Relaxed structures from a DFT study of interstitial H near the interface of Al2O3 on GaN(0001)

They can include metastable forms and reference structures, such as a clean host or a free molecule. Learned potentials proposed many of the starting structures, and made any amorphous part.

A periodic cell (Al52Ga75H5N75O79, charge -1), relaxed in r2SCAN:
286
Lattice="11.4785 0 0 -0.4415 11.47 0 -0.3313 -0.3754 23.6772" pbc="T T T"
N 5.684 3.315 -0.002
N 0.81 10.083 0.035
N 6.602 0.158 0.125
N 8.799 2.491 0.104
N 2.569 3.997 0.054
N 7.897 5.527 0.056
N 0.371 1.706 0.2
N 10.999 4.826 0.19
N 4.761 6.262 0.173
N 6.964 8.571 0.158
N 3.914 9.366 0.197
N 1.709 7.066 0.268
N 10.056 7.853 0.308
N 9.17 10.911 0.285
Ga 2.229 2.178 0.667
Ga 7.404 3.766 0.685
Ga 4.362 4.447 0.742
Ga 2.573 10.669 0.702
Ga 8.313 0.768 0.837
Ga 10.527 3.029 0.787
Ga 1.288 5.243 0.82
Ga 9.593 6.033 0.831
Ga 6.567 6.757 0.765
Ga 3.508 7.575 0.825
Ga 0.364 8.366 0.834
Ga 5.669 9.862 0.82
Ga 10.994 11.348 0.781
Ga 8.688 9.108 0.884
H 5.225 1.455 1.835
N 2.15 2.21 2.67
N 10.537 2.985 2.739
N 7.442 3.744 2.702
N 4.335 4.496 2.726
N 6.553 6.795 2.739
N 2.567 10.637 2.7
N 10.983 11.386 2.736
N 8.317 0.711 2.775
N 1.269 5.269 2.763
N 9.642 6.032 2.78
N 3.463 7.573 2.767
N 0.38 8.337 2.776
N 8.743 9.106 2.813
N 5.671 9.87 2.767
N 5.227 1.445 2.854
Ga 6.577 0.161 3.413
Ga 3.419 0.931 3.373
Ga 0.39 1.707 3.354
Ga 8.763 2.498 3.384
Ga 5.688 3.27 3.363
Ga 2.583 3.976 3.371
Ga 10.976 4.763 3.394
Ga 7.87 5.517 3.373
Ga 4.785 6.281 3.361
Ga 1.7 7.054 3.401
Ga 10.083 7.822 3.396
Ga 6.976 8.574 3.402
Ga 3.888 9.372 3.368
Ga 0.823 10.121 3.393
Ga 9.212 10.899 3.39
N 6.55 0.183 5.349
N 3.443 0.94 5.327
N 0.374 1.698 5.321
N 8.767 2.475 5.342
N 5.67 3.236 5.32
N 2.564 3.986 5.335
N 7.871 5.525 5.328
N 4.78 6.296 5.322
N 10.085 7.817 5.348
N 3.887 9.364 5.328
N 0.808 10.112 5.346
N 9.21 10.89 5.346
N 10.968 4.755 5.352
N 1.686 7.048 5.353
N 6.987 8.593 5.351
Ga 4.335 4.507 5.942
Ga -0.062 -0.078 5.995
Ga 8.321 0.688 5.978
Ga 5.209 1.454 5.961
Ga 2.124 2.207 5.991
Ga 10.536 2.967 5.987
Ga 7.435 3.745 5.968
Ga 1.249 5.264 5.997
Ga 9.635 6.032 5.971
Ga 6.551 6.801 5.957
Ga 3.454 7.573 5.958
Ga 0.367 8.329 5.991
Ga 8.766 9.1 5.975
Ga 5.654 9.869 5.97
Ga 2.564 10.631 5.986
N 8.315 0.674 7.926
N 5.191 1.454 7.906
N 7.433 3.742 7.915
N 4.327 4.514 7.885
N 9.625 6.024 7.922
N 6.557 6.816 7.903
N 3.443 7.577 7.91
N 0.364 8.317 7.946
N 8.782 9.095 7.926
N 5.647 9.882 7.913
N 2.549 10.632 7.933
N -0.054 -0.09 7.954
N 2.112 2.204 7.95
N 10.538 2.953 7.95
N 1.234 5.261 7.97
Ga 5.651 3.239 8.514
Ga 4.785 6.301 8.499
Ga 6.995 8.619 8.518
Ga 3.879 9.368 8.548
Ga 6.531 0.205 8.556
Ga 3.437 0.935 8.597
Ga 0.366 1.673 8.646
Ga 8.756 2.456 8.555
Ga 2.586 3.98 8.56
Ga 10.919 4.75 8.587
Ga 7.86 5.531 8.566
Ga 1.691 7.058 8.582
Ga 10.082 7.791 8.589
Ga 0.807 10.086 8.623
Ga 9.215 10.883 8.583
N 5.64 3.258 10.437
N 4.792 6.317 10.422
N 7.001 8.67 10.446
N 6.506 0.25 10.496
N 8.749 2.455 10.49
N 2.609 3.975 10.522
N 7.825 5.534 10.524
N 10.081 7.753 10.54
N 3.864 9.382 10.486
N 9.232 10.89 10.525
N 3.408 0.93 10.55
N 0.359 1.642 10.643
N 10.88 4.743 10.557
N 1.706 7.029 10.565
N 0.815 10.021 10.586
Ga 1.228 5.215 11.012
Ga 7.399 3.721 11.065
Ga 4.385 4.554 11.087
Ga 6.525 6.873 11.071
Ga 3.498 7.591 11.082
Ga 8.786 9.113 11.088
Ga 5.646 9.928 11.062
Ga 8.293 0.669 11.183
Ga 5.168 1.516 11.165
Ga 2.137 2.216 11.24
Ga 10.48 2.93 11.162
Ga 2.55 10.618 11.226
Ga 9.543 6.02 11.285
Ga 0.348 8.239 11.261
Ga -0.499 11.276 11.305
H 8.323 0.601 12.715
O 1.066 5.023 12.834
O 6.596 7.394 12.829
O 4.837 1.888 12.938
O 7.302 3.372 12.882
O 4.737 4.749 12.945
O 3.894 7.523 12.875
O 9.083 8.972 12.912
O 5.352 10.021 12.874
O 1.834 2.464 13.08
O 10.375 2.999 13.092
O 9.027 6.127 13.134
O -0.245 10.722 13.092
O 2.562 10.856 13.107
O 0.218 7.851 13.16
Al 8.156 7.684 13.664
Al 5.579 3.275 13.773
Al 0.478 3.599 13.815
Al 5.306 8.399 13.801
Al 8.698 2.901 13.907
Al 4.028 6.085 13.904
Al 0.816 6.372 13.942
Al 4.181 10.921 13.943
Al 10.569 9.22 14.07
Al 1.127 11.156 14.324
Al 2.786 2.401 14.602
O 2.424 6.183 14.719
O 8.628 1.324 14.756
O -0.312 5.221 14.822
O 6.964 8.629 14.84
Al 9.313 5.729 14.929
O 5.082 6.875 15.038
O 4.267 9.431 14.954
O 5.489 0.497 15.052
O 4.118 3.519 15.051
O 9.613 7.626 15.084
O 0.393 0.798 15.174
O 6.653 2.972 15.23
O 8.957 4.015 15.198
O 0.685 9.625 15.207
O 9.421 10.251 15.205
O 2.992 0.747 15.268
Al 10.122 0.505 15.376
O 1.317 3.163 15.397
Al 6.995 1.175 15.615
O 7.496 5.928 15.673
Al 7.938 9.656 15.938
Al 6.491 7.323 16.116
Al 7.427 4.211 16.321
Al 2.423 6.493 16.465
Al 4.462 0.858 16.575
Al -0.182 5.069 16.637
Al 4.07 9.148 16.641
O 7.225 11.1 16.561
Al 0.589 1.97 16.672
Al 4.31 3.915 16.796
O 0.738 6.511 16.83
O 2.583 8.216 16.76
O 10.301 1.413 16.859
O 9.709 5.847 16.934
Al 0.964 9.063 16.855
Al 9.592 7.625 17.011
O 7.946 8.286 17.071
O 6.132 1.458 17.231
O 5.325 8.038 17.332
O 3.76 2.354 17.408
O 5.899 4.468 17.423
O 3.25 5.255 17.37
O 10.747 8.907 17.39
O 3.997 10.723 17.443
O -0.121 3.54 17.494
O 8.487 3.833 17.776
Al 9.565 2.487 18.024
Al 7.134 0.38 18.095
O 1.461 1.405 18.159
O 1.532 9.819 18.416
O 8.502 1.186 18.739
Al 9.032 5.387 18.676
O 9.664 7.275 18.972
Al 5.062 7.647 19.044
Al 3.13 2.31 19.145
Al 10.252 9.319 19.074
Al 1.519 -0.065 19.177
O 2.031 3.814 19.19
O -0.658 11.034 19.221
Al 5.872 4.617 19.266
Al 2.883 5.362 19.344
O 3.712 8.748 19.344
Al 4.089 10.584 19.343
O 5.904 10.789 19.254
Al 0.257 3.546 19.403
O 10.684 5.04 19.37
O 4.625 5.992 19.413
O 1.632 6.672 19.409
O 8.669 10.123 19.369
O 3.395 0.492 19.523
O 10.53 2.245 19.535
Al 1.921 8.45 19.637
Al 9.868 0.521 19.663
O 7.534 5.24 19.693
O 4.757 3.239 19.772
Al -0.226 6.709 19.793
O 6.467 8.1 19.943
Al 7.103 9.683 19.868
O 0.088 8.531 20.054
O 1.125 11.05 21.048
O 2.628 2.172 21.08
O 7.056 2.37 21.132
O 3.917 10.473 21.242
O 0.465 3.798 21.288
O 3.021 5.126 21.285
O 9.398 0.64 21.421
Al 3.129 0.467 21.492
Al 5.447 2.85 21.456
O 5.835 4.799 21.488
O 2.007 8.527 21.484
O 9.059 3.982 21.624
Al 7.623 5.139 21.628
O 10.787 6.401 21.553
O 7.253 9.761 21.64
O 8.015 6.94 21.73
Al 2.133 3.663 21.83
O 4.82 7.605 21.751
O 10.028 9.269 21.758
Al 0.474 9.537 21.753
Al 8.553 2.227 21.887
Al 6.61 8.066 21.889
Al 10.633 4.656 22.01
Al 4.472 5.851 21.975
Al 3.624 8.932 22.016
Al 8.785 10.492 22.137
Al 9.607 7.56 22.158
H 0.028 1.308 22.855
H 1.387 6.727 22.924
H 6.115 10.955 22.863
Ga 4.933 1.11 23.106
N 3.065 0.508 23.551

A periodic cell (Al52Ga75H5N75O79, charge +1), relaxed in r2SCAN:
286
Lattice="11.4785 0 0 -0.4415 11.47 0 -0.3313 -0.3754 23.6772" pbc="T T T"
N 7.857 5.509 0.033
N 0.788 10.095 0.028
N 8.725 2.463 0.104
N 2.517 4.017 0.066
N 10.945 4.794 0.113
N 0.313 1.697 0.176
N 4.743 6.284 0.161
N 1.684 7.074 0.245
N 6.959 8.57 0.157
N 3.907 9.385 0.189
N 6.505 0.211 0.251
N 10.04 7.841 0.292
N 9.141 10.9 0.283
Ga 5.091 1.557 0.491
Ga 7.348 3.751 0.647
Ga 2.128 2.212 0.677
Ga 4.295 4.495 0.732
Ga 2.537 10.64 0.72
Ga 8.289 0.743 0.84
Ga 10.461 3.022 0.757
Ga 1.216 5.254 0.786
Ga 9.572 6.011 0.793
Ga 6.551 6.756 0.757
Ga 3.479 7.589 0.81
Ga 0.34 8.364 0.823
Ga 5.668 9.843 0.814
Ga 10.962 11.345 0.777
Ga 8.685 9.09 0.881
H 5.568 0.72 2.468
N 5.008 1.566 2.522
N 2.076 2.221 2.655
N 10.491 2.978 2.713
N 7.399 3.713 2.659
N 4.306 4.49 2.701
N 1.228 5.271 2.732
N 9.613 6.013 2.747
N 6.531 6.763 2.722
N 2.554 10.626 2.695
N 10.986 11.378 2.725
N 8.34 0.684 2.782
N 3.446 7.574 2.751
N 0.36 8.332 2.761
N 8.731 9.089 2.811
N 5.67 9.842 2.772
Ga 3.34 0.942 3.342
Ga 5.654 3.247 3.325
Ga 0.337 1.71 3.357
Ga 8.736 2.496 3.385
Ga 2.542 3.984 3.352
Ga 10.947 4.753 3.382
Ga 7.85 5.484 3.356
Ga 4.758 6.271 3.355
Ga 1.678 7.046 3.389
Ga 10.072 7.792 3.39
Ga 6.986 8.5 3.41
Ga 3.868 9.359 3.386
Ga 0.812 10.102 3.398
Ga 9.263 10.859 3.404
Ga 6.414 11.365 3.592
N 3.431 0.929 5.288
N 0.353 1.687 5.314
N 8.75 2.461 5.334
N 5.653 3.205 5.274
N 2.546 3.977 5.309
N 10.951 4.744 5.335
N 7.856 5.502 5.306
N 4.767 6.28 5.306
N 1.671 7.037 5.335
N 10.071 7.8 5.338
N 6.976 8.575 5.348
N 3.878 9.351 5.329
N 0.796 10.099 5.339
N 9.2 10.873 5.348
N 6.557 0.151 5.401
Ga 5.185 1.444 5.947
Ga 4.319 4.489 5.924
Ga -0.066 -0.09 6.004
Ga 8.347 0.69 6.029
Ga 2.108 2.2 5.978
Ga 10.524 2.964 5.989
Ga 7.415 3.728 5.962
Ga 1.232 5.256 5.989
Ga 9.619 6.015 5.97
Ga 6.538 6.775 5.958
Ga 3.435 7.553 5.957
Ga 0.353 8.313 5.992
Ga 8.76 9.079 5.988
Ga 5.631 9.816 6.02
Ga 2.552 10.621 5.984
N 8.312 0.663 7.949
N 5.186 1.439 7.885
N 2.106 2.192 7.931
N 10.528 2.945 7.943
N 7.423 3.729 7.903
N 4.324 4.501 7.863
N 9.615 6.013 7.915
N 6.551 6.804 7.895
N 3.435 7.565 7.9
N 0.356 8.306 7.94
N 8.774 9.084 7.929
N 5.641 9.865 7.937
N 2.543 10.622 7.924
N -0.063 -0.102 7.952
N 1.226 5.253 7.955
Ga 5.642 3.225 8.51
Ga 2.58 3.972 8.544
Ga 4.777 6.291 8.493
Ga 6.993 8.6 8.537
Ga 6.52 0.196 8.572
Ga 3.431 0.924 8.589
Ga 0.359 1.663 8.638
Ga 8.751 2.453 8.564
Ga 10.915 4.743 8.585
Ga 7.852 5.519 8.566
Ga 1.685 7.048 8.581
Ga 10.077 7.778 8.593
Ga 3.864 9.351 8.558
Ga 0.8 10.075 8.622
Ga 9.213 10.867 8.602
N 5.639 3.248 10.43
N 4.789 6.316 10.411
N 6.494 0.247 10.51
N 3.407 0.921 10.538
N 8.749 2.449 10.492
N 2.609 3.971 10.501
N 7.822 5.528 10.522
N 10.078 7.748 10.541
N 6.999 8.659 10.459
N 3.859 9.37 10.488
N 9.227 10.881 10.537
N 0.354 1.632 10.627
N 10.884 4.74 10.554
N 1.706 7.025 10.559
N 0.809 10.015 10.581
Ga 1.233 5.212 11.006
Ga 7.399 3.716 11.057
Ga 4.385 4.553 11.07
Ga 6.517 6.861 11.082
Ga 3.497 7.581 11.093
Ga 8.784 9.104 11.104
Ga 5.641 9.918 11.068
Ga 8.288 0.664 11.19
Ga 5.152 1.518 11.177
Ga 2.132 2.21 11.206
Ga 10.486 2.925 11.151
Ga 2.545 10.608 11.215
Ga 9.544 6.016 11.28
Ga 0.348 8.233 11.258
Ga -0.5 11.269 11.308
H 8.315 0.602 12.722
O 1.109 5.033 12.835
O 6.59 7.383 12.842
O 4.786 1.947 12.946
O 7.322 3.366 12.876
O 4.788 4.785 12.907
O 3.891 7.508 12.89
O 9.083 8.965 12.928
O 5.343 10.001 12.878
O 1.839 2.457 13.039
O 10.403 3.007 13.083
O 9.041 6.132 13.132
O -0.241 10.715 13.1
O 2.563 10.839 13.092
O 0.233 7.857 13.16
Al 5.61 3.316 13.743
Al 8.148 7.675 13.67
Al 0.518 3.596 13.791
Al 5.302 8.388 13.809
Al 8.735 2.908 13.888
Al 4.04 6.065 13.918
Al 0.848 6.385 13.936
Al 4.173 10.902 13.937
Al 10.577 9.208 14.075
Al 1.14 11.142 14.313
Al 2.855 2.406 14.515
O 8.658 1.337 14.752
O -0.28 5.24 14.826
O 2.438 6.199 14.754
Al 9.35 5.739 14.908
O 6.968 8.629 14.854
O 5.542 0.479 15.006
O 4.122 3.615 14.985
O 4.256 9.429 14.969
O 5.085 6.861 15.069
O 9.652 7.628 15.098
O 0.427 0.786 15.186
O 3.052 0.751 15.213
O 6.652 2.988 15.226
O 8.98 4.024 15.184
O 0.715 9.621 15.229
O 9.446 10.254 15.221
Al 10.152 0.511 15.372
O 1.37 3.153 15.353
Al 7.028 1.185 15.588
O 7.54 5.956 15.65
Al 7.959 9.653 15.941
Al 6.505 7.328 16.127
Al 7.462 4.235 16.282
Al 4.503 0.853 16.49
Al 2.437 6.509 16.497
Al 0.63 1.998 16.63
Al -0.142 5.094 16.63
O 7.253 11.105 16.561
Al 4.342 3.978 16.715
Al 4.079 9.176 16.658
O 10.329 1.475 16.834
O 2.606 8.227 16.848
O 0.752 6.547 16.871
Al 0.976 9.074 16.881
O 9.742 5.837 16.967
Al 9.618 7.621 17.008
O 7.972 8.285 17.084
O 6.145 1.456 17.203
O 3.81 2.382 17.265
O 5.918 4.549 17.355
O 3.219 5.222 17.413
O 5.336 8.076 17.351
O 10.763 8.908 17.43
O 0.017 3.588 17.509
O 3.977 10.77 17.459
O 8.497 3.836 17.772
Al 9.541 2.468 18.026
Al 7.136 0.38 18.076
O 1.517 1.418 18.12
O 1.55 9.856 18.463
Al 9.058 5.376 18.691
O 8.484 1.196 18.759
Al 3.263 2.327 18.94
O 9.693 7.24 19.011
Al 5.068 7.698 19.06
Al 10.256 9.309 19.105
Al 1.514 -0.021 19.182
Al 5.884 4.664 19.178
O 5.897 10.813 19.255
O -0.647 11.033 19.271
Al 0.3 3.485 19.38
O 2.125 3.693 19.359
Al 2.92 5.336 19.363
O 4.638 6.034 19.416
O 3.742 8.829 19.434
O 8.673 10.131 19.38
Al 4.085 10.668 19.351
O 10.554 2.211 19.495
O 10.693 4.972 19.467
O 1.66 6.657 19.453
O 3.383 0.614 19.598
O 4.795 3.296 19.649
Al 1.937 8.46 19.647
Al 9.855 0.512 19.674
O 7.528 5.23 19.695
Al -0.205 6.683 19.822
O 6.49 8.11 19.945
Al 7.098 9.706 19.873
O 0.104 8.524 20.085
O 1.553 -0.279 21.109
O 6.715 2.096 21.335
O 0.524 3.626 21.311
O 3.036 5.155 21.299
O 3.968 10.642 21.325
O 9.318 0.643 21.412
O 3.397 2.301 21.537
Al 5.227 2.971 21.5
O 5.8 4.798 21.513
O 2.033 8.659 21.474
Al 3.135 0.471 21.619
O 8.947 3.867 21.577
Al 7.595 5.148 21.628
O 10.781 6.334 21.566
O 7.217 9.78 21.648
O 8.012 6.935 21.731
Al 0.462 9.595 21.748
Al 2.226 3.656 21.844
O 4.824 7.661 21.751
O 10.013 9.274 21.751
Al 8.334 2.143 21.882
Al 10.597 4.53 21.899
Al 6.623 8.083 21.884
Al 4.47 5.914 21.969
Al 3.659 9.021 21.999
Al 9.622 7.537 22.141
Al 8.752 10.489 22.134
H -0.043 1.304 22.831
H 6.241 -0.226 22.908
H 1.352 6.726 22.902
N 3.04 0.522 23.596
N 5.251 2.924 23.596

A periodic cell (Al52Ga75H5N75O79, charge +1), relaxed in r2SCAN:
286
Lattice="11.4785 0 0 -0.4415 11.47 0 -0.3313 -0.3754 23.6772" pbc="T T T"
N 0.786 10.08 0.026
N 8.761 2.42 0.05
N 2.518 4 0.073
N 10.946 4.786 0.115
N 7.85 5.458 0.057
N 6.535 0.166 0.219
N 0.331 1.683 0.18
N 4.754 6.256 0.17
N 1.687 7.057 0.246
N 6.963 8.54 0.154
N 3.902 9.358 0.182
N 10.038 7.818 0.294
N 9.153 10.877 0.274
Ga 7.33 3.644 0.48
Ga 5.135 1.46 0.65
Ga 2.151 2.189 0.69
Ga 10.473 3.007 0.742
Ga 4.302 4.46 0.731
Ga 2.536 10.617 0.73
Ga 8.3 0.717 0.829
Ga 1.22 5.241 0.789
Ga 9.567 5.99 0.789
Ga 6.559 6.735 0.756
Ga 3.484 7.568 0.811
Ga 0.343 8.352 0.816
Ga 5.664 9.821 0.81
Ga 10.964 11.332 0.784
Ga 8.684 9.078 0.879
H 7.271 4.569 2.433
N 7.306 3.558 2.546
N 5.155 1.419 2.646
N 2.105 2.208 2.664
N 10.498 2.994 2.703
N 4.305 4.495 2.702
N 1.228 5.273 2.736
N 6.542 6.799 2.743
N 5.64 9.87 2.75
N 2.535 10.619 2.697
N 10.95 11.384 2.73
N 8.282 0.711 2.762
N 9.65 6.049 2.757
N 3.451 7.562 2.752
N 0.379 8.346 2.755
N 8.726 9.102 2.808
Ga 3.41 0.926 3.338
Ga 5.558 3.17 3.335
Ga 6.5 0.199 3.359
Ga 0.351 1.706 3.352
Ga 8.755 2.486 3.364
Ga 2.54 3.981 3.354
Ga 10.961 4.754 3.398
Ga 4.759 6.27 3.372
Ga 1.685 7.049 3.393
Ga 10.111 7.866 3.395
Ga 6.945 8.632 3.411
Ga 3.863 9.362 3.37
Ga 0.799 10.129 3.399
Ga 9.179 10.904 3.393
Ga 7.975 5.888 3.57
N 6.517 0.195 5.307
N 3.42 0.944 5.296
N 0.342 1.705 5.309
N 8.737 2.492 5.307
N 5.642 3.233 5.28
N 2.542 3.991 5.312
N 10.946 4.76 5.346
N 4.762 6.297 5.318
N 1.665 7.05 5.339
N 10.067 7.821 5.342
N 6.966 8.6 5.349
N 3.867 9.365 5.319
N 0.783 10.117 5.341
N 9.182 10.896 5.339
N 7.863 5.556 5.393
Ga 4.311 4.506 5.935
Ga 11.39 -0.072 5.994
Ga 8.285 0.693 5.961
Ga 5.18 1.451 5.953
Ga 2.101 2.208 5.975
Ga 10.511 2.972 5.987
Ga 7.4 3.738 5.954
Ga 1.235 5.268 5.997
Ga 9.66 6.046 6.027
Ga 6.5 6.833 6.005
Ga 3.429 7.579 5.959
Ga 0.355 8.336 5.997
Ga 8.748 9.109 5.985
Ga 5.629 9.888 5.966
Ga 2.544 10.638 5.978
N -0.074 -0.087 7.945
N 8.293 0.682 7.908
N 5.175 1.46 7.892
N 2.095 2.207 7.931
N 10.518 2.961 7.939
N 7.414 3.751 7.894
N 4.314 4.519 7.871
N 9.617 6.033 7.947
N 6.537 6.828 7.922
N 3.426 7.582 7.902
N 0.349 8.322 7.944
N 8.766 9.1 7.927
N 5.633 9.892 7.906
N 2.534 10.636 7.922
N 1.22 5.267 7.961
Ga 8.737 2.461 8.547
Ga 5.635 3.242 8.511
Ga 2.572 3.982 8.55
Ga 4.76 6.307 8.506
Ga 6.98 8.635 8.533
Ga 3.863 9.372 8.547
Ga 6.512 0.214 8.559
Ga 3.421 0.939 8.586
Ga 0.35 1.675 8.634
Ga 10.913 4.751 8.598
Ga 7.843 5.536 8.572
Ga 1.678 7.064 8.585
Ga 10.071 7.806 8.607
Ga 0.792 10.094 8.619
Ga 9.195 10.893 8.584
N 5.633 3.261 10.43
N 4.779 6.326 10.42
N 6.489 0.257 10.502
N 3.399 0.933 10.537
N 8.74 2.461 10.478
N 2.602 3.98 10.506
N 7.815 5.539 10.524
N 6.99 8.675 10.456
N 3.854 9.382 10.482
N 9.217 10.896 10.526
N 0.347 1.642 10.626
N 10.879 4.748 10.562
N 1.697 7.036 10.563
N 10.071 7.764 10.55
N 0.802 10.027 10.578
Ga 1.228 5.222 11.011
Ga 10.475 2.932 11.149
Ga 7.393 3.726 11.057
Ga 4.378 4.561 11.076
Ga 6.51 6.875 11.076
Ga 3.489 7.595 11.095
Ga 8.773 9.121 11.103
Ga 5.633 9.931 11.066
Ga 8.28 0.678 11.181
Ga 5.147 1.527 11.17
Ga 2.124 2.218 11.21
Ga 2.539 10.62 11.209
Ga 9.537 6.027 11.28
Ga 0.342 8.246 11.262
Ga -0.51 11.278 11.303
H 8.313 0.624 12.713
O 1.106 5.033 12.838
O 6.585 7.389 12.837
O 4.792 1.94 12.941
O 7.317 3.371 12.876
O 4.776 4.783 12.915
O 3.881 7.512 12.893
O 9.075 8.97 12.928
O 5.34 10.001 12.878
O 1.832 2.458 13.047
O 10.394 3.005 13.081
O 9.032 6.133 13.131
O -0.248 10.715 13.095
O 2.558 10.841 13.089
O 0.227 7.859 13.165
Al 5.602 3.311 13.744
Al 8.143 7.676 13.666
Al 0.507 3.596 13.793
Al 5.297 8.386 13.809
Al 8.727 2.899 13.886
Al 4.028 6.069 13.919
Al 0.84 6.383 13.939
Al 4.168 10.897 13.935
Al 10.572 9.207 14.073
Al 1.135 11.146 14.307
Al 2.837 2.405 14.53
O 8.653 1.33 14.755
O -0.291 5.235 14.822
O 2.428 6.198 14.761
Al 9.339 5.732 14.906
O 6.965 8.622 14.856
O 5.531 0.472 15.009
O 4.115 3.602 14.989
O 4.248 9.423 14.969
O 5.082 6.859 15.064
O 9.647 7.62 15.099
O 3.038 0.748 15.219
O 0.415 0.788 15.176
O 6.648 2.977 15.225
O 8.978 4.014 15.184
O 0.714 9.63 15.23
O 9.443 10.242 15.224
Al 10.143 0.499 15.372
O 1.352 3.153 15.365
Al 7.02 1.174 15.59
O 7.531 5.942 15.65
Al 7.957 9.642 15.946
Al 6.501 7.317 16.125
Al 7.46 4.221 16.283
Al 4.496 0.839 16.495
Al 2.422 6.488 16.508
Al 0.619 1.974 16.635
Al -0.158 5.058 16.625
O 7.248 11.094 16.561
Al 4.339 3.962 16.717
Al 4.071 9.156 16.656
O 2.589 8.213 16.847
O 10.324 1.428 16.853
O 0.748 6.487 16.903
Al 0.98 9.098 16.884
O 9.732 5.822 16.964
Al 9.62 7.607 17.007
O 7.971 8.271 17.085
O 6.139 1.443 17.207
O 3.804 2.368 17.268
O 5.916 4.527 17.357
O 3.228 5.21 17.417
O 5.329 8.056 17.35
O 10.773 8.888 17.428
O -0.026 3.551 17.512
O 3.975 10.751 17.457
O 8.495 3.818 17.773
Al 9.551 2.457 18.026
Al 7.134 0.367 18.078
O 1.511 1.403 18.127
O 1.559 9.851 18.47
Al 9.057 5.361 18.688
O 8.48 1.188 18.763
Al 3.256 2.307 18.944
O 9.694 7.223 19.009
Al 5.068 7.673 19.06
Al 10.263 9.287 19.105
Al 1.525 -0.031 19.2
Al 5.88 4.635 19.175
O 2.118 3.679 19.35
O 5.9 10.791 19.254
O -0.634 11.008 19.283
Al 0.296 3.464 19.385
Al 2.92 5.316 19.367
O 4.642 6.008 19.425
O 3.745 8.808 19.434
O 8.676 10.112 19.352
Al 4.085 10.649 19.352
O 10.552 2.189 19.506
O 10.693 4.954 19.467
O 1.669 6.638 19.461
O 3.385 0.595 19.596
Al 1.94 8.441 19.645
Al 9.859 0.483 19.653
O 4.791 3.27 19.655
O 7.522 5.207 19.693
Al -0.198 6.665 19.814
O 6.495 8.083 19.939
Al 7.106 9.678 19.859
O 0.111 8.503 20.077
O 1.564 -0.29 21.129
O 6.732 2.104 21.338
O 0.524 3.61 21.314
O 3.038 5.129 21.305
O 3.972 10.621 21.326
O 9.328 0.606 21.389
O 3.379 2.275 21.532
Al 5.211 2.929 21.504
O 5.8 4.763 21.533
O 2.034 8.642 21.471
O 8.957 3.855 21.567
Al 7.594 5.119 21.607
O 10.788 6.32 21.562
O 7.234 9.747 21.635
Al 3.148 0.449 21.658
O 8.013 6.9 21.736
O 10.018 9.246 21.741
Al 0.467 9.579 21.75
Al 8.368 2.112 21.833
O 4.827 7.635 21.75
Al 2.223 3.635 21.854
Al 10.602 4.522 21.897
Al 6.626 8.058 21.88
Al 4.473 5.889 21.974
Al 3.66 8.999 21.998
Al 9.623 7.515 22.139
Al 8.761 10.463 22.129
H -0.018 1.285 22.835
H 6.237 -0.241 22.875
H 1.357 6.71 22.902
N 3.073 0.5 23.639
N 5.213 2.835 23.597
